Relaxed structures: F-43m AlAs(110) on I4/mcm TlInSe2(110)

7 cells of AlAs(110) on 4 of TlInSe2(110), with [1-1-4] along [1-13]; the film is strained by +2.8% and −4.1% in the plane and +1.2% along its normal. The learned potential PET-MAD placed the film on the substrate, for up to three pairs of terminations. DFT then relaxed up to 6 Å on each side of the interface, with the rest of the substrate held and the rest of the film rigid, and the same atoms of each slab alone.

The interface (63 Al, 63 As, 32 In, 64 Se and 32 Tl atoms), relaxed in r2SCAN+rVV10:
254
Lattice="0.4198 11.767 0 -13.3191 0 0 0 0 56" pbc="T T F"
Tl -10.678 4.356 7.598
Tl -4.019 4.356 7.598
Tl -7.139 10.24 7.598
Tl -0.479 10.24 7.598
Se -9.097 1.463 8.11
Se -2.438 1.463 8.11
Se -12.217 7.347 8.11
Se -5.557 7.347 8.11
In -10.068 0.064 10.079
In -3.409 0.064 10.079
In -8.151 2.87 10.083
In -1.492 2.87 10.083
Se -12.28 3.466 10.122
Se -5.62 3.466 10.122
Se -9.058 5.348 10.106
Se -2.399 5.348 10.106
In -6.529 5.948 10.079
In 0.131 5.948 10.079
In -11.271 8.753 10.083
In -4.611 8.753 10.083
Se -8.74 9.349 10.122
Se -2.08 9.349 10.122
Se -12.178 11.232 10.106
Se -5.519 11.232 10.106
Se -9.108 1.464 12.079
Se -2.449 1.464 12.079
Se -12.228 7.348 12.079
Se -5.569 7.348 12.079
Tl -12.434 1.471 12.975
Tl -5.775 1.471 12.975
Tl -10.664 4.413 12.975
Tl -4.005 4.413 12.975
Tl -8.895 7.354 12.975
Tl -2.235 7.354 12.975
Tl -7.125 10.296 12.975
Tl -0.465 10.296 12.975
Se -7.335 4.413 13.847
Se -0.675 4.413 13.847
Se -10.454 10.296 13.847
Se -3.795 10.296 13.847
In -9.989 0 15.828
In -3.33 0 15.828
Se -7.407 0.449 15.828
Se -0.747 0.449 15.828
Se -10.802 2.492 15.828
Se -4.143 2.492 15.828
In -8.22 2.942 15.828
In -1.56 2.942 15.828
In -6.45 5.883 15.828
In 0.21 5.883 15.828
Se -10.526 6.333 15.828
Se -3.867 6.333 15.828
Se -7.263 8.376 15.828
Se -0.603 8.376 15.828
In -11.339 8.825 15.828
In -4.68 8.825 15.828
Se -7.335 4.413 17.81
Se -0.675 4.413 17.81
Se -10.454 10.296 17.81
Se -3.795 10.296 17.81
Tl -12.434 1.471 18.682
Tl -5.775 1.471 18.682
Tl -10.664 4.413 18.682
Tl -4.005 4.413 18.682
Tl -8.895 7.354 18.682
Tl -2.235 7.354 18.682
Tl -7.125 10.296 18.682
Tl -0.465 10.296 18.682
Se -9.104 1.471 19.553
Se -2.445 1.471 19.553
Se -12.224 7.354 19.553
Se -5.565 7.354 19.553
In -9.989 0 21.535
In -3.33 0 21.535
In -8.22 2.942 21.535
In -1.56 2.942 21.535
Se -12.296 3.391 21.535
Se -5.637 3.391 21.535
Se -9.033 5.434 21.535
Se -2.373 5.434 21.535
In -6.45 5.883 21.535
In 0.21 5.883 21.535
In -11.339 8.825 21.535
In -4.68 8.825 21.535
Se -8.757 9.275 21.535
Se -2.097 9.275 21.535
Se -12.152 11.318 21.535
Se -5.493 11.318 21.535
Se -9.104 1.471 23.516
Se -2.445 1.471 23.516
Se -12.224 7.354 23.516
Se -5.565 7.354 23.516
Tl -12.434 1.471 24.388
Tl -5.775 1.471 24.388
Tl -10.664 4.413 24.388
Tl -4.005 4.413 24.388
Tl -8.895 7.354 24.388
Tl -2.235 7.354 24.388
Tl -7.125 10.296 24.388
Tl -0.465 10.296 24.388
Se -7.306 4.446 25.041
Se -10.512 10.222 25.029
Se -3.769 10.263 25.569
Se -0.736 4.425 25.672
In -9.459 11.692 26.929
Se -10.72 2.447 26.966
In -6.379 5.91 27.015
Se -7.345 0.493 27.094
In -8.158 2.994 27.077
In -11.471 8.833 27.09
Se -3.823 6.461 27.298
Se -7.276 8.379 27.299
Se -0.671 0.561 27.393
Se -4.303 2.352 27.368
Se -10.623 6.35 27.396
Se -0.695 8.386 27.431
In -1.799 2.936 27.517
In -2.784 11.753 27.467
In 0.131 5.951 27.575
In -4.726 8.906 27.587
Se -7.258 4.489 28.95
Se -10.396 10.321 28.904
Se -3.93 10.52 29.539
Tl -11.924 1.559 29.566
Se -1.246 4.197 29.736
Tl -8.778 7.711 29.873
Tl -6.591 1.002 30.181
Tl -4.039 5.54 30.156
As -11.954 5.756 31.7
As -2.368 7.525 31.743
As -0.807 0.639 31.774
As -4.422 2.422 31.771
As -6.25 9.077 31.763
Al -1.944 2.828 31.882
As -8.293 4.01 31.876
Al -3.819 9.515 31.922
As -9.919 10.783 31.959
Al -5.912 4.304 32.28
Al -0.025 7.64 32.342
Al -9.637 5.979 32.369
Al -7.585 10.997 32.442
Al -11.815 0.873 32.484
Al -4.863 1.293 33.916
As -1.535 4.226 33.889
Al -12.447 4.683 33.884
Al -2.827 6.354 33.881
Al -6.599 7.995 33.936
As -3.25 10.9 33.898
Al -0.854 11.365 33.92
As -7.296 0.895 34.033
As -11.127 2.578 34.034
Al -8.702 2.944 34.014
As -5.248 5.915 33.976
As -12.788 9.284 34.021
Al -10.362 9.655 34.047
As -9.011 7.58 34.059
As -0.732 0.841 35.989
Al -11.639 1.26 36.042
As -4.421 2.535 35.997
Al -2.012 2.966 35.976
As -8.174 4.214 36.038
Al -5.755 4.62 36.018
As -11.952 5.884 35.991
As -2.376 7.566 35.988
Al 0.034 7.971 36.039
As -6.106 9.246 36.001
Al -3.697 9.666 35.992
As -9.848 10.96 36.048
Al -7.423 11.337 36.038
Al -9.536 6.275 36.058
As -7.357 0.859 38.041
Al -4.946 1.263 38.041
As -11.102 2.54 38.041
Al -8.692 2.944 38.041
As -1.528 4.221 38.041
Al -12.437 4.625 38.041
As -5.274 5.902 38.041
Al -2.864 6.306 38.041
As -9.02 7.583 38.041
Al -6.609 7.987 38.041
As -12.765 9.264 38.041
Al -10.355 9.668 38.041
As -3.191 10.945 38.041
Al -0.781 11.349 38.041
As -0.697 0.859 40.068
Al -11.606 1.263 40.068
As -4.443 2.54 40.068
Al -2.032 2.944 40.068
As -8.188 4.221 40.068
Al -5.778 4.625 40.068
As -11.933 5.902 40.068
Al -9.523 6.306 40.068
As -2.36 7.583 40.068
Al 0.05 7.987 40.068
As -6.105 9.264 40.068
Al -3.695 9.668 40.068
As -9.851 10.945 40.068
Al -7.441 11.349 40.068
As -7.357 0.859 42.095
Al -4.946 1.263 42.095
As -11.102 2.54 42.095
Al -8.692 2.944 42.095
As -1.528 4.221 42.095
Al -12.437 4.625 42.095
As -5.274 5.902 42.095
Al -2.864 6.306 42.095
As -9.02 7.583 42.095
Al -6.609 7.987 42.095
As -12.765 9.264 42.095
Al -10.355 9.668 42.095
As -3.191 10.945 42.095
Al -0.781 11.349 42.095
As -0.704 0.831 44.141
Al -11.607 1.244 44.096
As -4.45 2.512 44.141
Al -2.033 2.925 44.096
As -8.195 4.193 44.141
Al -5.779 4.606 44.096
As -11.941 5.874 44.141
Al -9.524 6.287 44.096
As -2.367 7.555 44.141
Al 0.049 7.968 44.096
As -6.113 9.236 44.141
Al -3.696 9.649 44.096
As -9.858 10.917 44.141
Al -7.442 11.33 44.096
As -7.357 0.862 46.119
As -11.103 2.543 46.119
As -1.529 4.224 46.119
As -5.275 5.905 46.119
As -9.02 7.586 46.119
As -12.766 9.267 46.119
As -3.192 10.948 46.119
Al -4.944 1.272 46.237
Al -8.689 2.953 46.237
Al -12.435 4.634 46.237
Al -2.861 6.315 46.237
Al -6.606 7.996 46.237
Al -10.352 9.677 46.237
Al -0.778 11.358 46.237
Al -11.777 0.866 47.725
Al -2.204 2.547 47.725
Al -5.949 4.228 47.725
Al -9.695 5.909 47.725
Al -0.121 7.59 47.725
Al -3.867 9.271 47.725
Al -7.612 10.951 47.725
As -0.78 0.682 48.394
As -4.525 2.363 48.394
As -8.271 4.044 48.394
As -12.017 5.725 48.394
As -2.443 7.406 48.394
As -6.188 9.087 48.394
As -9.934 10.768 48.394

The strained slab of F-43m AlAs(110) alone (63 Al and 63 As atoms), relaxed in r2SCAN+rVV10:
126
Lattice="0.4198 11.767 0 -13.3191 0 0 0 0 30.24" pbc="T T F"
As -0.778 0.69 6.789
As -4.523 2.372 6.789
As -8.269 4.052 6.788
As -12.014 5.733 6.789
As -2.441 7.414 6.789
As -6.187 9.094 6.788
As -9.932 10.776 6.789
Al -11.773 0.877 7.453
Al -2.199 2.558 7.453
Al -5.945 4.239 7.453
Al -9.69 5.919 7.453
Al -0.116 7.601 7.454
Al -3.862 9.282 7.453
Al -7.607 10.963 7.452
Al -4.947 1.28 8.952
Al -8.692 2.961 8.952
Al -12.437 4.641 8.952
Al -2.864 6.323 8.952
Al -6.609 8.003 8.952
Al -10.354 9.685 8.952
Al -0.781 11.366 8.952
As -7.361 0.868 9.062
As -11.106 2.549 9.062
As -1.533 4.231 9.062
As -5.278 5.911 9.062
As -9.024 7.592 9.062
As -12.768 9.274 9.062
As -3.196 10.954 9.062
As -0.708 0.837 11.043
As -4.453 2.518 11.043
As -8.198 4.199 11.043
As -11.944 5.88 11.043
As -2.37 7.561 11.043
As -6.116 9.242 11.043
As -9.861 10.923 11.043
Al -11.61 1.249 11.089
Al -2.037 2.93 11.089
Al -5.782 4.611 11.089
Al -9.528 6.292 11.089
Al 0.046 7.973 11.089
Al -3.7 9.654 11.089
Al -7.445 11.335 11.089
As -7.359 0.862 13.092
Al -4.949 1.266 13.092
As -11.104 2.543 13.092
Al -8.694 2.947 13.092
As -1.531 4.224 13.092
Al -12.44 4.628 13.092
As -5.276 5.905 13.092
Al -2.866 6.309 13.092
As -9.022 7.586 13.092
Al -6.611 7.99 13.092
As -12.767 9.267 13.092
Al -10.357 9.671 13.092
As -3.194 10.948 13.092
Al -0.783 11.352 13.092
As -0.699 0.862 15.118
Al -11.608 1.266 15.119
As -4.445 2.543 15.118
Al -2.034 2.947 15.119
As -8.19 4.224 15.118
Al -5.78 4.628 15.119
As -11.936 5.905 15.118
Al -9.525 6.309 15.119
As -2.362 7.586 15.118
Al 0.048 7.99 15.119
As -6.108 9.267 15.118
Al -3.697 9.671 15.119
As -9.853 10.948 15.118
Al -7.443 11.352 15.119
As -7.359 0.862 17.145
Al -4.949 1.266 17.146
As -11.104 2.543 17.145
Al -8.694 2.947 17.146
As -1.531 4.224 17.145
Al -12.44 4.628 17.146
As -5.276 5.905 17.145
Al -2.866 6.309 17.146
As -9.022 7.586 17.145
Al -6.611 7.99 17.146
As -12.767 9.267 17.145
Al -10.357 9.671 17.146
As -3.194 10.948 17.145
Al -0.783 11.352 17.146
Al -11.609 1.247 19.147
Al -2.036 2.928 19.147
Al -5.781 4.609 19.147
Al -9.527 6.29 19.147
Al 0.047 7.971 19.147
Al -3.699 9.652 19.147
Al -7.444 11.333 19.147
As -0.706 0.835 19.191
As -4.452 2.516 19.191
As -8.197 4.197 19.191
As -11.943 5.878 19.191
As -2.369 7.559 19.191
As -6.115 9.24 19.191
As -9.86 10.921 19.191
As -7.36 0.865 21.169
As -11.105 2.546 21.169
As -1.532 4.227 21.169
As -5.277 5.908 21.169
As -9.023 7.589 21.169
As -12.768 9.27 21.169
As -3.194 10.951 21.169
Al -4.946 1.276 21.288
Al -8.691 2.957 21.288
Al -12.437 4.638 21.288
Al -2.863 6.319 21.288
Al -6.609 8 21.288
Al -10.354 9.681 21.288
Al -0.781 11.362 21.288
Al -11.78 0.869 22.775
Al -2.206 2.55 22.775
Al -5.951 4.231 22.775
Al -9.697 5.912 22.775
Al -0.123 7.593 22.775
Al -3.869 9.274 22.775
Al -7.614 10.955 22.775
As -0.782 0.685 23.445
As -4.528 2.366 23.445
As -8.273 4.048 23.445
As -12.019 5.729 23.445
As -2.445 7.41 23.445
As -6.191 9.091 23.445
As -9.936 10.771 23.445
